Relaxed surfaces of MgSi17Ta36C18 (P-6m2)

Miller indices refer to the conventional cell with roughly a = 9.6 Å, c = 12.4 Å. A slab's termination, or an adsorbate's site, needn't be the most stable one. Unless it was free, the lattice is the bulk crystal's, which may come from another functional.

A (10-10) slab (36 C, 2 Mg, 34 Si and 72 Ta atoms), relaxed in r2SCAN with the first 78 atoms held:
144
Lattice="9.5971 0 0 0 12.4196 0 0 0 32.4222" pbc="T T F"
C 1.588 3.136 12.074
C 8.009 3.136 12.074
C 4.799 3.172 12.078
C 4.799 9.248 12.078
C 1.588 9.284 12.074
C 8.009 9.284 12.074
Si 3.185 0 12.882
Si 6.412 0 12.882
Si 0 0 12.991
Ta 0 4.301 12.991
Ta 3.198 4.336 13.018
Ta 6.399 4.336 13.018
Ta 0 8.119 12.991
Ta 3.198 8.083 13.018
Ta 6.399 8.083 13.018
Ta 1.601 1.893 13.915
Ta 4.799 1.881 13.88
Ta 7.996 1.893 13.915
Si 1.58 6.21 13.903
Si 8.017 6.21 13.903
Ta 1.601 10.526 13.915
Ta 4.799 10.538 13.88
Ta 7.996 10.526 13.915
Si 4.799 6.21 13.962
C 0 3.136 14.825
C 3.203 3.079 14.84
C 6.394 3.079 14.84
C 0 9.284 14.825
C 3.203 9.34 14.84
C 6.394 9.34 14.84
Ta 1.622 4.336 15.747
Ta 7.975 4.336 15.747
Ta 1.622 8.083 15.747
Ta 7.975 8.083 15.747
Si 1.498 0 15.803
Si 4.799 0 15.761
Si 8.099 0 15.803
Ta 4.799 4.262 15.761
Ta 4.799 8.158 15.761
Si 0 6.21 16.634
Ta 3.169 1.881 16.702
Ta 6.428 1.881 16.702
Ta 0 2.033 16.655
Si 3.24 6.21 16.661
Si 6.357 6.21 16.661
Ta 0 10.387 16.655
Ta 3.169 10.538 16.702
Ta 6.428 10.538 16.702
C 4.799 3.079 17.603
C 1.609 3.172 17.603
C 7.988 3.172 17.603
C 1.609 9.248 17.603
C 7.988 9.248 17.603
C 4.799 9.34 17.603
Mg 0 0 18.532
Ta 3.223 4.336 18.519
Ta 6.374 4.336 18.519
Ta 0 4.391 18.532
Ta 0 8.029 18.532
Ta 3.223 8.083 18.519
Ta 6.374 8.083 18.519
Si 3.112 0 18.599
Si 6.485 0 18.599
Ta 4.799 1.893 19.454
Ta 1.625 2.033 19.47
Ta 7.972 2.033 19.47
Si 1.643 6.21 19.48
Si 4.799 6.21 19.478
Si 7.954 6.21 19.48
Ta 1.625 10.387 19.47
Ta 7.972 10.387 19.47
Ta 4.799 10.526 19.454
C 3.21 3.136 20.385
C 6.387 3.136 20.385
C 0 3.172 20.39
C 0 9.248 20.39
C 3.21 9.284 20.385
C 6.387 9.284 20.385
Si 0 0 7.61
Si 3.558 0 7.601
Si 6.039 0 7.601
Ta 4.799 2.15 8.481
Ta 4.799 10.269 8.481
Ta 1.661 1.762 8.573
Ta 7.936 1.762 8.573
Ta 1.661 10.657 8.573
Ta 7.936 10.657 8.573
C 0 3.039 9.226
C 3.172 3.253 9.21
C 6.425 3.253 9.21
C 3.172 9.166 9.21
C 6.425 9.166 9.21
C 0 9.38 9.226
Mg 4.799 0 10.155
Ta 1.556 4.209 10.225
Ta 8.041 4.209 10.225
Ta 1.556 8.211 10.225
Ta 8.041 8.211 10.225
Ta 4.799 4.367 10.277
Ta 4.799 8.052 10.277
Si 1.696 0 10.365
Si 7.901 0 10.365
Si 0 6.21 10.97
Si 3.09 6.21 11.041
Si 6.507 6.21 11.041
Ta 0 1.843 11.205
Ta 3.187 2.022 11.171
Ta 6.41 2.022 11.171
Ta 3.187 10.398 11.171
Ta 6.41 10.398 11.171
Ta 0 10.576 11.205
Ta 4.799 4.339 21.285
Ta 1.607 4.389 21.31
Ta 7.99 4.389 21.31
Ta 1.607 8.031 21.31
Ta 7.99 8.031 21.31
Ta 4.799 8.08 21.285
Si 1.57 0 21.368
Si 8.027 0 21.368
Si 4.799 0 21.469
Ta 0 2.006 22.172
Ta 3.198 1.995 22.199
Ta 6.399 1.995 22.199
Si 3.225 6.21 22.235
Si 6.372 6.21 22.235
Ta 0 10.413 22.172
Ta 3.198 10.425 22.199
Ta 6.399 10.425 22.199
Si 0 6.21 22.26
C 1.6 3.074 23.232
C 4.799 3.077 23.23
C 7.997 3.074 23.232
C 1.6 9.345 23.232
C 4.799 9.342 23.23
C 7.997 9.345 23.232
Ta 3.197 4.359 23.944
Ta 6.4 4.359 23.944
Ta 3.197 8.061 23.944
Ta 6.4 8.061 23.944
Ta 0 4.341 23.953
Ta 0 8.078 23.953
Si 1.586 6.21 24.939
Si 4.799 6.21 24.921
Si 8.011 6.21 24.939

A (10-10) slab (36 C, 2 Mg, 34 Si and 72 Ta atoms), relaxed in r2SCAN with the first 78 atoms held:
144
Lattice="9.5971 0 0 0 12.4196 0 0 0 32.6025" pbc="T T F"
C 0 3.079 12.171
C 3.19 3.172 12.171
C 6.407 3.172 12.171
C 3.19 9.248 12.171
C 6.407 9.248 12.171
C 0 9.34 12.171
Mg 4.799 0 13.099
Ta 1.575 4.336 13.087
Ta 8.022 4.336 13.087
Ta 4.799 4.391 13.099
Ta 4.799 8.029 13.099
Ta 1.575 8.083 13.087
Ta 8.022 8.083 13.087
Si 1.686 0 13.166
Si 7.911 0 13.166
Ta 0 1.893 14.022
Ta 3.173 2.033 14.038
Ta 6.424 2.033 14.038
Si 0 6.21 14.045
Si 3.155 6.21 14.048
Si 6.442 6.21 14.048
Ta 3.173 10.387 14.038
Ta 6.424 10.387 14.038
Ta 0 10.526 14.022
C 1.588 3.136 14.953
C 8.009 3.136 14.953
C 4.799 3.172 14.957
C 4.799 9.248 14.957
C 1.588 9.284 14.953
C 8.009 9.284 14.953
Si 3.185 0 15.761
Si 6.412 0 15.761
Si 0 0 15.87
Ta 0 4.301 15.87
Ta 3.198 4.336 15.897
Ta 6.399 4.336 15.897
Ta 0 8.119 15.87
Ta 3.198 8.083 15.897
Ta 6.399 8.083 15.897
Ta 1.601 1.893 16.794
Ta 4.799 1.881 16.759
Ta 7.996 1.893 16.794
Si 1.58 6.21 16.782
Si 4.799 6.21 16.841
Si 8.017 6.21 16.782
Ta 1.601 10.526 16.794
Ta 4.799 10.538 16.759
Ta 7.996 10.526 16.794
C 0 3.136 17.704
C 3.203 3.079 17.719
C 6.394 3.079 17.719
C 0 9.284 17.704
C 3.203 9.34 17.719
C 6.394 9.34 17.719
Si 4.799 0 18.64
Ta 1.622 4.336 18.626
Ta 4.799 4.262 18.64
Ta 7.975 4.336 18.626
Ta 1.622 8.083 18.626
Ta 7.975 8.083 18.626
Ta 4.799 8.158 18.64
Si 1.498 0 18.682
Si 8.099 0 18.682
Ta 0 2.033 19.534
Si 0 6.21 19.513
Si 3.24 6.21 19.54
Si 6.357 6.21 19.54
Ta 0 10.387 19.534
Ta 3.169 1.881 19.581
Ta 6.428 1.881 19.581
Ta 3.169 10.538 19.581
Ta 6.428 10.538 19.581
C 4.799 3.079 20.483
C 1.609 3.172 20.482
C 7.988 3.172 20.482
C 1.609 9.248 20.482
C 7.988 9.248 20.482
C 4.799 9.34 20.483
Si 1.671 0 7.565
Si 4.799 0 7.634
Si 7.927 0 7.565
Ta 0 1.728 8.635
Ta 0 10.692 8.635
Ta 3.215 1.815 8.659
Ta 6.382 1.815 8.659
Ta 3.215 10.605 8.659
Ta 6.382 10.605 8.659
C 4.799 3.171 9.279
C 4.799 9.249 9.279
C 1.587 3.05 9.355
C 8.01 3.05 9.355
C 1.587 9.369 9.355
C 8.01 9.369 9.355
Ta 0 4.145 10.336
Ta 3.174 4.242 10.317
Ta 6.423 4.242 10.317
Ta 3.174 8.177 10.317
Ta 6.423 8.177 10.317
Ta 0 8.274 10.336
Si 0 0 10.442
Si 3.323 0 10.444
Si 6.274 0 10.444
Si 1.533 6.21 11.036
Si 4.799 6.21 11.047
Si 8.064 6.21 11.036
Ta 1.637 1.841 11.325
Ta 7.96 1.841 11.325
Ta 4.799 2.026 11.252
Ta 4.799 10.394 11.252
Ta 1.637 10.578 11.325
Ta 7.96 10.578 11.325
Ta 0 4.428 21.375
Ta 3.225 4.366 21.369
Ta 6.372 4.366 21.369
Ta 0 7.991 21.375
Ta 3.225 8.054 21.369
Ta 6.372 8.054 21.369
Mg 0 0 21.479
Si 3.06 0 21.722
Si 6.537 0 21.722
Ta 4.799 1.986 22.326
Ta 1.608 2.132 22.343
Ta 7.989 2.132 22.343
Si 1.639 6.21 22.298
Si 4.799 6.21 22.342
Si 7.958 6.21 22.298
Ta 1.608 10.288 22.343
Ta 7.989 10.288 22.343
Ta 4.799 10.433 22.326
C 0 3.209 23.349
C 0 9.21 23.349
C 3.2 3.143 23.354
C 6.397 3.143 23.354
C 3.2 9.276 23.354
C 6.397 9.276 23.354
Ta 4.799 4.367 24.063
Ta 1.614 4.465 24.088
Ta 7.983 4.465 24.088
Ta 1.614 7.955 24.088
Ta 7.983 7.955 24.088
Ta 4.799 8.052 24.063
Si 0 6.21 25.208
Si 3.3 6.21 25.162
Si 6.297 6.21 25.162

A (0001) slab (18 C, 1 Mg, 17 Si and 36 Ta atoms), relaxed in r2SCAN with the first 27 atoms held:
72
Lattice="9.5971 0 0 -4.7985 8.3113 0 0 0 25.4382" pbc="T T F"
C 4.799 0.928 10.529
C 3.203 3.692 10.529
C 6.394 3.692 10.529
C 1.609 0.929 10.622
C 7.988 0.929 10.622
C 0 3.707 10.586
C -1.588 6.458 10.586
C 1.588 6.458 10.586
C 4.799 6.453 10.622
Ta 4.799 2.77 11.712
Ta 0 0 11.841
Ta 3.223 0.012 11.786
Ta 6.374 0.012 11.786
Ta 1.622 2.785 11.786
Ta 7.975 2.785 11.786
Ta 0 5.541 11.751
Ta 3.198 5.514 11.786
Ta 6.399 5.514 11.786
Si 0 1.897 13.66
Si 3.24 1.871 13.66
Si 6.357 1.871 13.66
Si -1.58 4.629 13.66
Si 1.58 4.629 13.66
Si 4.799 4.57 13.66
Si -3.155 7.363 13.66
Si 0 7.365 13.66
Si 3.155 7.363 13.66
Mg 0 0 7.117
Si 0 5.541 7.084
Si -1.245 2.832 7.361
Si 1.245 2.832 7.361
Si -2.969 5.817 7.361
Si 2.969 5.817 7.361
Si -1.723 7.974 7.361
Si 1.723 7.974 7.361
Si 4.799 2.77 7.465
Ta 3.167 1.828 9.291
Ta 6.43 1.828 9.291
Ta 4.799 4.655 9.291
Ta -1.607 4.613 9.374
Ta 1.607 4.613 9.374
Ta 0 7.397 9.374
Ta 0 1.835 9.502
Ta -3.21 7.394 9.502
Ta 3.21 7.394 9.502
Ta 0 0 15.506
Ta 3.207 0.003 15.535
Ta 6.39 0.003 15.535
Ta 1.606 2.776 15.535
Ta 7.991 2.776 15.535
Ta 0 5.541 15.547
Ta 3.198 5.533 15.535
Ta 6.4 5.533 15.535
Ta 4.799 2.77 15.576
C 1.593 0.92 16.744
C 8.004 0.92 16.744
C 4.799 6.472 16.744
C 4.799 0.919 16.777
C 0 3.688 16.762
C 3.195 3.696 16.777
C 6.402 3.696 16.777
C -1.605 6.468 16.762
C 1.605 6.468 16.762
Ta 0 1.841 17.869
Ta 3.189 1.841 17.882
Ta 6.408 1.841 17.882
Ta -1.597 4.619 17.878
Ta 1.597 4.619 17.878
Ta 4.799 4.629 17.882
Ta -3.204 7.391 17.869
Ta 0 7.385 17.878
Ta 3.204 7.391 17.869

A (10-11) slab (36 C, 2 Mg, 34 Si and 72 Ta atoms), relaxed in r2SCAN with the first 51 atoms held:
144
Lattice="9.5971 0 0 4.7985 14.944 0 0 0 28.7146" pbc="T T F"
C 8.002 10.311 12.01
C 11.192 10.311 12.01
C 4.799 10.367 12.029
Ta 7.968 8.28 12.891
Ta 11.226 8.28 12.891
Ta 4.799 8.432 12.936
Ta 3.173 3.488 13.014
Ta 6.424 3.488 13.014
Si 6.379 13.434 12.972
Si 9.597 13.401 13.021
Si 12.815 13.434 12.972
C 4.799 2.03 13.145
Ta 9.597 3.613 13.078
C 1.588 2.062 13.161
C 8.009 2.062 13.161
Ta 3.198 0.539 13.278
Ta 6.399 0.539 13.278
Ta 9.597 0.584 13.276
Mg 4.799 5.699 13.365
Si 7.911 5.662 13.421
Si 11.283 5.662 13.421
Ta 9.597 10.782 13.433
Ta 6.421 10.852 13.462
Ta 12.773 10.852 13.462
C 9.597 8.774 14.306
C 3.19 8.852 14.357
C 6.407 8.852 14.357
Ta 9.597 6.76 15.184
Si 4.799 11.915 15.242
Ta 3.173 6.867 15.276
Ta 6.424 6.867 15.276
Si 8.039 11.9 15.264
Si 11.155 11.9 15.264
C 9.597 0.532 15.448
Ta 1.601 2.071 15.383
Ta 4.799 2.1 15.36
Ta 7.996 2.071 15.383
C 3.203 0.571 15.492
C 6.394 0.571 15.492
Ta 6.421 13.966 15.546
Ta 12.773 13.966 15.546
Si 3.185 4.219 15.577
Si 6.412 4.219 15.577
Ta 9.597 14.02 15.6
Si 9.597 4.158 15.668
Ta 4.799 9.348 15.807
Ta 8.022 9.31 15.767
Ta 11.172 9.31 15.767
C 8.009 7.274 16.65
C 11.185 7.274 16.65
C 4.799 7.302 16.673
C 8.003 13.407 7.675
Si 1.276 1.619 8.202
Si 5.063 1.611 8.182
Si 8.049 1.584 8.243
Si 7.898 8.899 8.346
Si 4.795 8.913 8.374
Si 11.284 8.923 8.403
Ta 4.769 11.493 8.418
Ta 8.002 11.503 8.385
Ta 11.23 11.515 8.422
C 4.79 5.193 8.456
C 11.191 5.24 8.563
C 8.006 5.275 8.57
Ta 3.174 3.709 8.682
Ta 6.438 3.736 8.695
Ta 3.215 6.683 8.71
Ta 6.371 6.695 8.714
Ta 9.604 6.737 8.719
Ta 9.576 3.778 8.76
Ta 6.435 13.968 8.836
Ta 12.798 13.87 8.92
Ta 9.557 13.984 8.863
C 6.409 11.862 9.721
C 9.594 11.854 9.728
C 12.793 11.844 9.786
Si 6.454 0.006 10.647
Si 9.568 0.013 10.631
Ta 3.203 9.806 10.582
Ta 6.395 9.806 10.583
Ta 9.598 9.793 10.567
Ta 4.792 5.019 10.721
Si 7.972 14.936 10.66
C 3.185 3.536 10.812
C 6.411 3.564 10.83
Ta 4.812 2.015 10.913
Ta 1.571 2.062 10.938
C 9.599 3.639 10.896
Ta 11.231 5.133 10.878
Ta 7.963 5.159 10.887
Ta 8.021 2.092 10.959
Si 3.328 7.223 11.14
Si 6.265 7.228 11.143
Si 9.604 7.239 11.123
Ta 8.001 12.346 11.179
Ta 4.81 12.356 11.164
Ta 11.183 12.354 11.186
Ta 4.809 5.221 17.431
Ta 7.997 5.207 17.453
Ta 11.229 5.236 17.463
Ta 9.588 0.49 17.636
Si 6.412 10.309 17.58
Si 9.581 10.32 17.568
Si 12.767 10.314 17.576
Ta 3.178 0.543 17.695
Ta 6.409 0.532 17.702
C 12.779 13.926 17.74
Ta 4.783 12.393 17.778
Ta 7.978 12.426 17.788
Ta 11.168 12.406 17.779
C 6.385 13.942 17.761
C 9.578 13.958 17.764
Si 1.547 2.613 17.988
Si 4.792 2.599 17.996
Si 8.072 2.572 18.004
Ta 3.21 7.783 18.106
Ta 6.401 7.768 18.104
Ta 9.598 7.766 18.072
C 6.395 5.642 18.863
C 3.25 5.682 18.918
C 9.641 5.779 18.917
Ta 9.659 3.818 19.719
Ta 6.393 3.51 19.812
Ta 3.197 3.524 19.93
Ta 9.551 13.736 19.881
Ta 12.699 13.689 19.871
Ta 6.376 13.764 19.897
Ta 6.339 10.85 19.985
Ta 9.529 10.839 19.971
Ta 12.748 10.82 19.989
C 4.746 12.297 20.142
C 7.923 12.295 20.125
C 11.137 12.251 20.125
Ta 4.868 6.017 20.244
Ta 7.977 6.122 20.188
Ta 11.295 6.123 20.284
Si 4.797 8.613 20.348
Si 7.996 8.654 20.327
Si 6.168 0.876 20.438
Si 11.032 8.676 20.357
Si 3.308 0.899 20.463
Mg 8.791 1.295 20.763
C 4.86 4.145 20.988
C 1.54 4.243 21.016
